Relaxed crystal structures

CdBeO2 (I-42d), relaxed in r2SCAN+rVV10:
{"group": "I-42d", "cell": {"a": 4.647, "c": 7.594}, "sites": [["Cd", "4a", 0, 0, 0], ["Be", "4b", 0, 0, 0.5], ["O", "8d", 0.3497, 0.25, 0.125]]}
